Relaxed crystal structures

Ti3NbC2 (R-3m), relaxed in r2SCAN:
{"group": "R-3m", "cell": {"a": 6.197, "c": 14.549}, "sites": [["Ti", "18h", 0.1658, 0.8342, 0.0784], ["Nb", "6c", 0, 0, 0.2522], ["C", "3a", 0, 0, 0], ["C", "9e", 0.5, 0, 0]]}

Ti2NbZn (F-43m), relaxed in r2SCAN:
{"group": "F-43m", "cell": {"a": 6.441}, "sites": [["Ti", "4a", 0, 0, 0], ["Ti", "4c", 0.25, 0.25, 0.25], ["Nb", "4b", 0.5, 0.5, 0.5], ["Zn", "4d", 0.75, 0.75, 0.75]]}

Ti2NbZn (P4/mmm), relaxed in r2SCAN:
{"group": "P4/mmm", "cell": {"a": 3.305, "c": 6.146}, "sites": [["Ti", "2g", 0, 0, 0.2509], ["Nb", "1c", 0.5, 0.5, 0], ["Zn", "1d", 0.5, 0.5, 0.5]]}
